Relaxed structures: GaAs0.9375P0.0625/Al0.1875Ga0.8125As0.125P0.875 on GaAs(001)

Each layer is strained to the substrate's lattice, and an alloy is one quasirandom cell.

A superlattice of the two layers (Al4As27Ga44P21), relaxed in r2SCAN:
96
Lattice="7.9917 0 0 0 7.9917 0 0 0 32.7618" pbc="T T T"
Ga 0.01 3.999 0.698
Ga 3.985 4.043 0.736
Ga 3.996 7.943 0.717
Ga 0 7.989 0.681
As 1.987 4.003 2.133
As 6.004 4.003 2.114
As 1.988 7.984 2.111
As 6.004 7.984 2.109
Ga 1.994 1.993 3.522
Ga 5.998 1.997 3.515
Ga 1.986 5.998 3.533
Ga 6.006 5.994 3.526
As 3.998 1.996 4.922
As 7.99 1.996 4.944
As 3.997 5.995 4.922
As 7.99 5.996 4.946
Ga 3.997 0 6.332
Ga 3.996 3.996 6.33
Ga 0 4.002 6.353
Ga -0.001 7.985 6.356
As 2.009 4.004 7.752
As 5.984 4.004 7.751
As 2.009 7.984 7.752
As 5.984 7.984 7.752
Ga 2.002 1.998 9.143
Ga 5.991 1.997 9.141
Ga 2.046 5.994 9.18
Ga 5.947 5.995 9.178
As 3.998 1.996 10.547
As 7.991 1.996 10.545
P 3.998 5.996 10.544
As 7.991 5.995 10.542
Ga 4.001 4.042 11.903
Ga 7.988 3.999 11.946
Ga 3.997 7.946 11.912
Ga 0 7.989 11.953
As 2.011 4.003 13.32
As 5.982 4.004 13.342
As 2.01 7.984 13.342
As 5.983 7.984 13.346
Ga 2.011 2.011 14.732
Ga 5.982 2 14.75
Ga 2.003 5.981 14.743
Ga 5.99 5.992 14.761
As 0.01 2.006 16.142
As 0.01 5.987 16.145
As 3.987 2.007 16.167
As 3.987 5.984 16.168
Al 0.048 7.987 17.534
Ga 3.947 0.001 17.56
Ga 0.004 4.003 17.566
Ga 3.993 3.996 17.596
P 1.986 4.002 18.898
P 6.006 4.003 18.894
P 1.986 7.986 18.903
As 6.004 7.985 18.891
Ga 1.953 2.005 20.204
Ga 6.039 2.046 20.232
Ga 1.992 5.987 20.234
Ga 5.998 5.948 20.264
P 0.005 2.006 21.575
As 3.991 2.004 21.569
P 0.005 5.986 21.572
P 3.99 5.987 21.564
Ga 0.005 3.999 22.889
Ga 3.989 4.04 22.915
Al 3.996 7.946 22.913
Al 7.991 7.988 22.881
P 1.993 4.003 24.206
P 5.997 4.004 24.208
P 1.992 7.984 24.2
P 6 7.984 24.203
Ga 1.999 2.007 25.507
Ga 5.992 2 25.516
Ga 1.992 5.985 25.517
Ga 5.999 5.992 25.528
P 0.006 2.007 26.827
P 3.988 2.005 26.828
P 0.007 5.986 26.83
P 3.988 5.987 26.831
Ga 3.95 0 28.128
Ga 0.003 4.002 28.146
Al 0.043 7.986 28.112
Ga 3.992 3.995 28.157
P 1.99 4.001 29.467
P 6.001 4.002 29.466
P 1.989 7.985 29.469
As 6.001 7.985 29.467
Ga 1.954 2.001 30.769
Ga 6.038 2.044 30.802
Ga 5.997 5.948 30.834
Ga 1.994 5.989 30.799
P 0.008 2.007 32.136
As 3.988 2.007 32.14
P 0.008 5.984 32.133
P 3.988 5.983 32.134
